Relaxed structures from a DFT study of these cases:
- the reaction Hf* + CH3COOH(g) → Hf(CH3COO)* + H* (on O) at a top Hf atom (originally bonded to 5 O) on bare amorphous HfO2
- a top Hf atom (originally bonded to 5 O) carrying 1 CH3COO (the surface has 1 H on its O atoms) on bare amorphous HfO2

They can include metastable forms and reference structures, such as a clean host or a free molecule. Learned potentials proposed many of the starting structures, and made any amorphous part.

A slab (C2H10Hf28O61), relaxed in r2SCAN+rVV10 with the first 49 atoms held:
101
Lattice="11.0452 0 0 -0.3012 10.8186 0 0 0 30" pbc="T T F"
H 3.936 6.808 6
O 4.147 7.473 6.655
H 0.503 1.544 7.021
H 2.618 3.776 7.005
O 1.034 0.885 7.479
O 1.971 3.436 7.627
H 6.892 8.544 7.691
O 1.544 9.102 7.87
O 9.528 8.735 8.066
Hf 3.057 7.979 8.209
H 4.377 10.627 8.22
O 2.018 6.307 8.3
O 4.565 9.685 8.312
O 6.901 8.257 8.61
Hf -0.088 9.996 8.559
O 10.165 4.413 8.75
Hf 2.333 1.742 8.914
O 4.261 1.958 8.916
Hf 1.026 4.792 8.981
H 6.879 6.044 8.958
O 9.872 0.572 9.287
O 6.962 5.309 9.578
O 7.571 2.533 9.751
Hf 8.725 8.243 9.782
O 1.72 0.124 9.932
Hf 5.617 9.168 10.042
O 1.548 3.061 10.13
Hf 8.717 4.309 10.109
O 3.958 7.954 10.117
Hf 5.618 2.347 10.356
O 9.403 6.454 10.389
O 10.53 9.066 10.431
O 5.564 0.263 10.567
Hf 8.797 1.012 10.78
O 7.66 9.826 10.836
O 0.983 5.385 10.872
O 5.046 4.194 10.951
O 6.887 7.56 10.973
O 9.74 2.813 11.216
Hf 6.206 5.764 11.69
O 1.466 8.172 11.661
Hf 0.733 10.249 11.7
Hf -0.152 6.857 11.828
Hf 0.517 3.438 11.92
O 7.726 4.499 11.956
O 4.279 2.079 12.061
O 6.846 1.814 12.203
Hf 3.387 7.977 12.179
O 5.192 9.052 12.168
O 9.962 0.199 12.286
O 4.171 6.133 12.343
O 1.007 1.505 12.387
O 10.315 5.055 12.619
O 2.798 10.199 12.557
Hf 5.151 0.299 12.652
Hf 3.998 3.947 12.746
O 9.427 8.101 12.809
Hf 7.387 8.712 12.758
O 2.027 4.147 13.156
O 6.802 6.868 13.422
Hf 7.463 3.134 13.629
O 6.676 10.458 13.573
O 5.742 4.399 13.669
O 0.46 9.914 13.739
Hf 10.767 1.061 14.036
O 0.441 6.866 13.965
O -0.055 3.149 14.211
O 2.985 8.106 14.194
O 8.773 1.682 14.39
O 3.778 2.83 14.536
O 4.446 0.146 14.554
Hf 10.313 5.173 14.614
O 8.345 4.724 14.68
Hf 10.215 8.54 14.779
Hf 2.257 10.096 14.762
O 7.986 8.723 14.881
Hf 1.921 3.342 15.026
O 1.56 1.242 15.129
O 6.289 2.375 15.158
Hf 7.406 6.581 15.307
Hf 7.686 10.791 15.251
O 3.358 5.15 15.4
Hf 2.087 6.827 15.442
O 9.707 10.47 15.445
O 9.452 6.802 15.658
Hf 5.066 4.096 15.778
O 0.889 5.014 15.85
O 5.572 7.751 15.926
O 1.023 8.576 15.886
Hf 5.041 1.088 16.232
O 6.401 5.358 16.467
O 6.696 0.133 16.718
O 3.129 10.545 16.717
O 3.545 7.477 16.845
C 4.794 7.732 16.917
O 4.51 2.761 17.141
H 2.588 10.415 17.499
H 5.922 8.96 18.221
C 5.355 8.029 18.273
H 6.045 7.221 18.532
H 4.575 8.092 19.027

A slab (C2H10Hf28O61), relaxed in r2SCAN+rVV10 with the first 49 atoms held:
101
Lattice="11.0452 0 0 -0.3012 10.8186 0 0 0 30" pbc="T T F"
H 3.936 6.808 6
O 4.147 7.473 6.655
H 0.503 1.544 7.021
H 2.618 3.776 7.005
O 1.034 0.885 7.479
O 1.971 3.436 7.627
H 6.892 8.544 7.691
O 1.544 9.102 7.87
O 9.528 8.735 8.066
Hf 3.057 7.979 8.209
H 4.377 10.627 8.22
O 2.018 6.307 8.3
O 4.565 9.685 8.312
O 6.901 8.257 8.61
Hf -0.088 9.996 8.559
O 10.165 4.413 8.75
Hf 2.333 1.742 8.914
O 4.261 1.958 8.916
Hf 1.026 4.792 8.981
H 6.879 6.044 8.958
O 9.872 0.572 9.287
O 6.962 5.309 9.578
O 7.571 2.533 9.751
Hf 8.725 8.243 9.782
O 1.72 0.124 9.932
Hf 5.617 9.168 10.042
O 1.548 3.061 10.13
Hf 8.717 4.309 10.109
O 3.958 7.954 10.117
Hf 5.618 2.347 10.356
O 9.403 6.454 10.389
O 10.53 9.066 10.431
O 5.564 0.263 10.567
Hf 8.797 1.012 10.78
O 7.66 9.826 10.836
O 0.983 5.385 10.872
O 5.046 4.194 10.951
O 6.887 7.56 10.973
O 9.74 2.813 11.216
Hf 6.206 5.764 11.69
O 1.466 8.172 11.661
Hf 0.733 10.249 11.7
Hf -0.152 6.857 11.828
Hf 0.517 3.438 11.92
O 7.726 4.499 11.956
O 4.279 2.079 12.061
O 6.846 1.814 12.203
Hf 3.387 7.977 12.179
O 5.192 9.052 12.168
O 9.946 0.186 12.284
O 4.171 6.131 12.323
O 0.995 1.491 12.37
O 2.811 10.205 12.545
Hf 5.132 0.287 12.648
O 10.318 5.06 12.612
Hf 4.015 3.953 12.749
Hf 7.392 8.719 12.748
O 9.421 8.087 12.846
O 2.047 4.097 13.142
O 6.773 6.892 13.416
Hf 7.476 3.126 13.615
O 5.766 4.435 13.639
O 6.686 10.449 13.571
O 0.474 9.929 13.73
Hf 10.752 1.05 14.022
O 0.483 6.85 13.977
O -0.067 3.133 14.155
O 2.995 8.129 14.208
O 8.752 1.663 14.401
O 4.475 0.164 14.556
O 3.83 2.843 14.59
Hf 10.387 5.163 14.606
O 8.39 4.723 14.691
Hf 10.275 8.554 14.809
Hf 2.288 10.063 14.768
O 7.924 8.668 14.948
Hf 1.924 3.288 15.006
O 1.527 1.259 15.117
O 6.324 2.534 15.19
Hf 7.571 6.543 15.209
O 3.394 5.234 15.298
Hf 7.667 10.769 15.264
O 9.691 10.452 15.434
Hf 2.082 6.803 15.53
O 9.568 6.791 15.677
Hf 5.087 4.251 15.756
O 0.922 4.913 15.822
O 1.024 8.659 15.856
Hf 5.008 1.244 16.187
O 6.262 5.753 16.371
O 6.645 0.239 16.665
O 3.065 10.762 16.71
O 3.663 7.74 16.777
O 4.55 2.939 17.139
H 2.45 10.802 17.446
O 2.04 6.638 17.713
C 3.126 7.293 17.835
H 4.638 6.834 19.218
C 3.771 7.497 19.161
H 4.142 8.518 19.233
H 3.085 7.264 19.97

A slab (C2H10Hf28O61), relaxed in r2SCAN+rVV10 with the first 49 atoms held:
101
Lattice="11.0452 0 0 -0.3012 10.8186 0 0 0 30" pbc="T T F"
H 3.936 6.808 6
O 4.147 7.473 6.655
H 0.503 1.544 7.021
H 2.618 3.776 7.005
O 1.034 0.885 7.479
O 1.971 3.436 7.627
H 6.892 8.544 7.691
O 1.544 9.102 7.87
O 9.528 8.735 8.066
Hf 3.057 7.979 8.209
H 4.377 10.627 8.22
O 2.018 6.307 8.3
O 4.565 9.685 8.312
O 6.901 8.257 8.61
Hf -0.088 9.996 8.559
O 10.165 4.413 8.75
Hf 2.333 1.742 8.914
O 4.261 1.958 8.916
Hf 1.026 4.792 8.981
H 6.879 6.044 8.958
O 9.872 0.572 9.287
O 6.962 5.309 9.578
O 7.571 2.533 9.751
Hf 8.725 8.243 9.782
O 1.72 0.124 9.932
Hf 5.617 9.168 10.042
O 1.548 3.061 10.13
Hf 8.717 4.309 10.109
O 3.958 7.954 10.117
Hf 5.618 2.347 10.356
O 9.403 6.454 10.389
O 10.53 9.066 10.431
O 5.564 0.263 10.567
Hf 8.797 1.012 10.78
O 7.66 9.826 10.836
O 0.983 5.385 10.872
O 5.046 4.194 10.951
O 6.887 7.56 10.973
O 9.74 2.813 11.216
Hf 6.206 5.764 11.69
O 1.466 8.172 11.661
Hf 0.733 10.249 11.7
Hf -0.152 6.857 11.828
Hf 0.517 3.438 11.92
O 7.726 4.499 11.956
O 4.279 2.079 12.061
O 6.846 1.814 12.203
Hf 3.387 7.977 12.179
O 5.192 9.052 12.168
O 9.945 0.17 12.286
O 4.161 6.13 12.307
O 0.986 1.48 12.37
O 10.279 5.043 12.556
O 2.811 10.193 12.558
Hf 5.137 0.296 12.653
Hf 7.387 8.724 12.741
Hf 3.985 3.965 12.777
O 9.413 8.082 12.848
O 2.025 4.058 13.174
O 6.761 6.897 13.412
Hf 7.482 3.11 13.595
O 5.769 4.416 13.628
O 6.682 10.449 13.569
O 0.488 9.903 13.741
O 0.471 6.859 13.901
Hf 10.758 1.044 14.022
O 10.938 3.123 14.182
O 3.057 8.128 14.258
O 8.761 1.651 14.392
Hf 10.303 5.143 14.523
O 4.466 0.19 14.553
O 3.801 2.85 14.694
O 8.326 4.719 14.716
Hf 10.276 8.546 14.799
Hf 2.311 10.068 14.763
O 7.92 8.674 14.942
O 1.517 1.228 15.131
O 6.32 2.475 15.111
Hf 1.896 3.266 15.136
O 3.488 5.328 15.109
Hf 7.55 6.571 15.207
Hf 7.675 10.774 15.256
Hf 2.025 6.711 15.407
O 9.699 10.435 15.435
O 9.56 6.786 15.64
Hf 5.12 4.259 15.722
O 0.849 5.021 15.652
O 1.065 8.552 15.873
Hf 5.049 1.257 16.215
O 6.209 5.826 16.354
O 6.666 0.219 16.668
O 3.119 10.696 16.711
O 4.856 2.961 17.195
O 2.262 3.76 17.217
O 2.378 6.017 17.448
H 2.542 10.667 17.479
C 2.373 4.827 17.902
C 2.575 4.641 19.372
H 3.554 4.174 19.505
H 1.832 3.946 19.761
H 2.537 5.589 19.901

A slab (C2H10Hf28O61), relaxed in r2SCAN+rVV10 with the first 49 atoms held:
101
Lattice="11.0452 0 0 -0.3012 10.8186 0 0 0 30" pbc="T T F"
H 3.936 6.808 6
O 4.147 7.473 6.655
H 0.503 1.544 7.021
H 2.618 3.776 7.005
O 1.034 0.885 7.479
O 1.971 3.436 7.627
H 6.892 8.544 7.691
O 1.544 9.102 7.87
O 9.528 8.735 8.066
Hf 3.057 7.979 8.209
H 4.377 10.627 8.22
O 2.018 6.307 8.3
O 4.565 9.685 8.312
O 6.901 8.257 8.61
Hf -0.088 9.996 8.559
O 10.165 4.413 8.75
Hf 2.333 1.742 8.914
O 4.261 1.958 8.916
Hf 1.026 4.792 8.981
H 6.879 6.044 8.958
O 9.872 0.572 9.287
O 6.962 5.309 9.578
O 7.571 2.533 9.751
Hf 8.725 8.243 9.782
O 1.72 0.124 9.932
Hf 5.617 9.168 10.042
O 1.548 3.061 10.13
Hf 8.717 4.309 10.109
O 3.958 7.954 10.117
Hf 5.618 2.347 10.356
O 9.403 6.454 10.389
O 10.53 9.066 10.431
O 5.564 0.263 10.567
Hf 8.797 1.012 10.78
O 7.66 9.826 10.836
O 0.983 5.385 10.872
O 5.046 4.194 10.951
O 6.887 7.56 10.973
O 9.74 2.813 11.216
Hf 6.206 5.764 11.69
O 1.466 8.172 11.661
Hf 0.733 10.249 11.7
Hf -0.152 6.857 11.828
Hf 0.517 3.438 11.92
O 7.726 4.499 11.956
O 4.279 2.079 12.061
O 6.846 1.814 12.203
Hf 3.387 7.977 12.179
O 5.192 9.052 12.168
O 9.866 0.184 12.335
O 4.157 6.148 12.279
O 0.932 1.466 12.373
O 2.784 10.195 12.535
Hf 5.133 0.297 12.612
O 10.339 5.037 12.626
Hf 3.976 3.997 12.746
Hf 7.391 8.737 12.741
O 9.421 8.068 12.851
O 2.01 3.999 13.194
O 6.77 6.915 13.391
O 5.757 4.482 13.628
O 6.648 10.437 13.596
Hf 7.383 3.171 13.677
O 0.437 9.908 13.722
O 0.509 6.819 13.936
Hf 10.701 1.05 14.039
O 3.074 8.142 14.245
O -0.069 3.085 14.297
O 3.912 2.839 14.45
O 4.432 0.196 14.506
O 8.649 1.662 14.456
Hf 10.453 5.09 14.615
O 8.445 4.689 14.659
Hf 2.255 10.064 14.746
Hf 10.25 8.556 14.803
O 3.457 5.369 14.947
O 7.948 8.655 14.948
O 1.566 1.186 15.093
Hf 2.055 3.172 15.147
Hf 7.632 6.52 15.138
Hf 7.618 10.76 15.292
O 6.245 2.783 15.444
Hf 2.063 6.79 15.395
O 9.677 10.452 15.456
O 9.626 6.757 15.659
Hf 4.929 4.419 15.838
O 1.046 4.929 15.834
O 1.036 8.617 15.826
Hf 4.835 1.354 16.04
O 6.306 5.816 16.288
O 6.512 0.341 16.565
O 3.103 10.622 16.663
O 3.679 2.899 16.779
O 2.799 6.931 17.336
H 2.522 10.599 17.427
O 4.24 5.273 17.749
C 3.542 6.233 18.117
C 3.539 6.638 19.559
H 3.825 7.689 19.631
H 2.523 6.555 19.948
H 4.216 6.02 20.14
